Relaxed surfaces of Ga3In2Na5O10 (C2/m)

Miller indices refer to the conventional cell with roughly a = 5.3 Å, b = 15.4 Å, c = 5.6 Å, beta = 108.4°. A slab's termination, or an adsorbate's site, needn't be the most stable one. Unless it was free, the lattice is the bulk crystal's, which may come from another functional.

A (10-1) slab (15 Ga, 10 In, 25 Na and 50 O atoms), relaxed in r2SCAN+rVV10:
100
Lattice="6.4188 0 0 0 15.3788 0 0 0 24.0871" pbc="T T F"
O 3.499 0 7.394
O 3.594 3.266 7.407
Na 1.715 4.657 7.399
Na 1.7 7.689 7.397
Na 1.715 10.722 7.399
O 3.594 12.113 7.407
Na 1.706 1.577 7.466
O 3.588 6.188 7.54
O 3.588 9.191 7.54
Na 1.706 13.802 7.466
In 4.881 1.601 7.611
O 6.195 6.177 7.64
O 6.195 9.202 7.64
In 4.881 13.777 7.611
O 6.359 0 7.719
O 6.327 3.21 7.777
Ga 4.831 4.689 7.776
Ga 4.783 7.689 7.78
Ga 4.831 10.69 7.776
O 6.327 12.169 7.777
O 4.985 4.523 9.716
O 4.929 7.689 9.727
O 4.985 10.856 9.716
Na 3.197 0 9.805
Ga 6.412 0 9.797
O 1.344 1.522 9.845
O 5.074 1.534 9.765
Ga 0.014 3.063 9.808
Na 3.191 3.07 9.821
In 0.029 6.119 9.817
Na 3.172 6.122 9.843
In 0.029 9.259 9.817
Na 3.172 9.257 9.843
Ga 0.014 12.316 9.808
Na 3.191 12.308 9.821
O 5.074 13.845 9.765
O 1.344 13.857 9.845
O 1.425 4.496 9.993
O 1.486 7.689 9.998
O 1.425 10.883 9.993
O 0.001 0 11.845
O 0.061 3.176 11.855
O 0.061 12.202 11.855
In 1.478 1.566 12.044
Na 4.688 1.569 12.044
Ga 1.478 4.612 12.044
Na 4.688 4.618 12.044
O 0.144 6.155 11.983
Ga 1.478 7.689 12.044
Na 4.688 7.689 12.044
O 0.144 9.224 11.983
Ga 1.478 10.767 12.044
Na 4.688 10.76 12.044
In 1.478 13.813 12.044
Na 4.688 13.81 12.044
O 2.812 6.155 12.104
O 2.812 9.224 12.104
O 2.955 0 12.242
O 2.895 3.176 12.233
O 2.895 12.202 12.233
O 1.531 4.496 14.094
O 1.471 7.689 14.089
O 1.531 10.883 14.094
O 1.612 1.522 14.242
Na 6.203 6.122 14.244
Na 6.203 9.257 14.244
O 1.612 13.857 14.242
Ga 2.963 0 14.291
Na 6.178 0 14.282
O 4.301 1.534 14.322
Ga 2.942 3.063 14.28
Na 6.184 3.07 14.266
In 2.927 6.119 14.27
In 2.927 9.259 14.27
Ga 2.942 12.316 14.28
Na 6.184 12.308 14.266
O 4.301 13.845 14.322
O 4.39 4.523 14.371
O 4.446 7.689 14.36
O 4.39 10.856 14.371
O 3.048 3.21 16.31
Ga 4.544 4.689 16.311
Ga 4.592 7.689 16.307
Ga 4.544 10.69 16.311
O 3.048 12.169 16.31
O 3.016 0 16.368
O 3.18 6.177 16.448
O 3.18 9.202 16.448
In 4.494 1.601 16.476
O 5.787 6.188 16.547
O 5.787 9.191 16.547
In 4.494 13.777 16.476
Na 1.251 1.577 16.621
Na 1.251 13.802 16.621
O 5.876 0 16.693
O 5.781 3.266 16.68
Na 1.242 4.657 16.688
Na 1.256 7.689 16.69
Na 1.242 10.722 16.688
O 5.781 12.113 16.68

A (151) slab (15 Ga, 10 In, 25 Na and 50 O atoms), relaxed in r2SCAN+rVV10:
100
Lattice="8.9 0 0 1.7685 11.1038 0 0 0 24.0816" pbc="T T F"
Na 8.767 0.133 7.408
O 6.19 0.228 7.387
Na 1.977 2.382 7.413
Na 4.072 4.598 7.447
O 1.614 4.73 7.418
Na 6.254 6.865 7.415
O 3.914 7.096 7.441
O 8.541 2.605 7.503
Na 8.318 9.038 7.493
In 6.443 2.315 7.586
O 6.584 4.497 7.602
In 1.816 6.822 7.637
O 5.926 9.239 7.586
O 4.062 11.034 7.619
Ga 4.31 0.068 7.782
O 4.279 2.176 7.771
Ga 8.624 4.547 7.772
O 8.556 6.618 7.786
O 1.927 8.979 7.775
Ga 4.014 8.994 7.787
O 4.279 0.261 9.732
O 6.286 2.396 9.748
O 8.565 4.698 9.715
O 3.802 9.024 9.722
In 2.106 0.091 9.793
Na 6.6 0.059 9.799
Ga 4.266 2.329 9.805
Na 8.718 2.278 9.833
Na 1.972 4.547 9.83
In 6.388 4.56 9.81
Na 4.104 6.735 9.829
Ga 8.538 6.761 9.813
O 1.669 6.943 9.795
O 8.644 8.779 9.844
Ga 1.757 8.97 9.821
O 2.247 2.239 9.872
Na 6.244 8.939 9.858
O 4.247 4.356 9.953
O 6.518 6.694 9.993
O 10.643 11 9.974
O 4.28 2.424 11.852
O 8.422 6.709 11.852
O 1.782 9.076 11.877
Ga 0 0 12.041
Na 4.45 0 12.041
O 2.013 0.092 11.963
Na 6.582 2.24 12.043
Ga 4.267 4.449 12.037
Na 8.712 4.441 12.043
O 6.287 4.639 11.988
Na 1.956 6.663 12.039
Ga 6.401 6.655 12.044
Na 4.086 8.864 12.039
In 8.536 8.851 12.023
In 2.132 2.253 12.059
O 4.382 6.465 12.093
O 8.656 11.012 12.118
O 8.887 2.028 12.205
O 2.246 4.395 12.229
O 6.388 8.68 12.23
O 0.026 0.104 14.108
O 4.15 4.41 14.088
O 6.421 6.748 14.129
Na 4.424 2.165 14.224
O 2.025 2.325 14.238
Na 1.951 8.826 14.249
O 8.421 8.865 14.21
Ga 8.911 2.134 14.261
O 8.999 4.161 14.287
Ga 2.131 4.343 14.268
Na 6.564 4.369 14.252
In 4.281 6.544 14.272
Na 8.696 6.557 14.251
O 4.383 8.707 14.334
Ga 6.402 8.775 14.277
O 6.39 10.843 14.349
Na 4.069 11.045 14.283
In 8.563 11.013 14.289
O 6.866 2.08 14.36
O 2.103 6.406 14.366
Ga 6.655 2.11 16.295
O 8.742 2.125 16.306
O 2.112 4.486 16.296
Ga 2.044 6.557 16.309
O 6.389 8.928 16.311
Ga 6.358 11.035 16.3
In 8.852 4.282 16.445
O 6.606 0.07 16.462
O 4.742 1.865 16.496
O 4.084 6.606 16.48
In 4.225 8.788 16.495
Na 2.351 2.066 16.588
O 6.755 4.008 16.641
Na 6.596 6.506 16.634
O 2.127 8.498 16.579
Na 4.414 4.239 16.667
O 9.055 6.374 16.664
Na 8.692 8.721 16.669
O 4.478 10.875 16.695
Na 1.902 10.971 16.674

A (11-1) slab (9 Ga, 6 In, 15 Na and 30 O atoms), relaxed in r2SCAN+rVV10 with the first 22 atoms held:
60
Lattice="6.4188 0 0 -1.4781 8.0038 0 0 0 27.516" pbc="T T F"
O 0.129 5.314 11.57
O 2.827 5.283 11.678
Ga 1.478 6.771 12.049
Na 4.688 6.771 12.049
O 1.608 0.255 12.42
O 4.305 0.223 12.529
Na -0.253 1.72 12.902
Ga 2.956 1.716 12.901
O 1.527 3.146 13.12
O 4.385 3.042 13.479
Na -0.253 4.649 13.748
In 2.956 4.642 13.746
O 1.474 6.207 14
O 4.438 6.101 14.367
Na -0.253 7.66 14.618
In 2.956 7.666 14.62
O 3.005 1.262 14.887
O 5.863 1.158 15.247
Na 1.225 2.584 15.464
Ga 4.434 2.589 15.465
O 3.086 4.081 15.838
O -0.636 4.05 15.946
O -0.334 6.934 7.385
Na 3.048 0.215 7.53
Ga 0.074 0.238 8.01
O 5.084 1.423 8.054
O 1.321 1.663 8.315
Na 3.204 3.028 8.466
Ga -0.074 2.939 8.854
O 5.029 4.26 8.916
O 1.389 4.286 9.226
In -0.048 5.885 9.274
Na 3.193 5.806 9.473
O 4.89 7.454 9.801
O 1.456 7.323 10.028
Na 4.635 0.885 10.349
In 1.525 0.896 10.399
O 0.038 2.438 10.714
O 2.908 2.408 10.984
Na 4.689 3.835 11.23
Ga 1.459 3.865 11.216
Na 1.225 5.534 16.275
Ga 4.463 5.514 16.31
O 3.081 7.014 16.683
O -0.633 7.018 16.766
Ga 5.874 0.462 17.104
Na 2.738 0.498 17.16
O 4.509 1.919 17.429
O 0.936 1.808 17.66
Na 2.724 3.487 18.018
In -0.462 3.435 18.15
O 4.48 4.982 18.287
O 1.011 4.973 18.521
In -0.414 6.423 18.821
Na 2.753 6.341 18.97
O 4.448 7.867 19.099
Ga 0.807 1.203 19.495
O 2.271 0.084 19.608
Na 4.291 1.242 19.952
O -0.216 2.542 20.111
